Relaxed point defects in TiSiGe (Fdd2)

Each is one defect in a periodic cell, named by the atoms that it adds and removes. Nearby atoms may have rearranged, and its site needn't be the most stable one. Unless it was free, the lattice is the bulk crystal's, which may come from another functional.

One interstitial O atom (Ge6OSi6Ti6), relaxed in r2SCAN with the lattice free:
19
Lattice="0.035 4.3546 -4.313 0.059 -0.0069 -8.6337 -7.3284 -0.0267 -21.5325" pbc="T T T"
Ti -6.116 2.164 -28.086
Si -7.271 0.03 -27.238
O -5.897 3.77 -26.854
Si -6.045 2.103 -24.708
Ge -6.089 2.267 -22.217
Si -3.602 2.238 -20.839
Ge -4.788 0.074 -19.988
Si -4.516 4.288 -18.873
Ge -3.535 2.146 -17.953
Ti -4.885 0.068 -17.185
Ti -3.639 2.232 -15.067
Ge -1.179 2.208 -13.68
Ti -2.452 0.048 -12.935
Ti -1.151 2.218 -10.765
Si -2.368 0.039 -10.055
Ti 0.027 0.035 -8.484
Si -1.251 2.228 -7.859
Ge -2.389 0.035 -7.247
Ge -0.095 0.054 -3.159
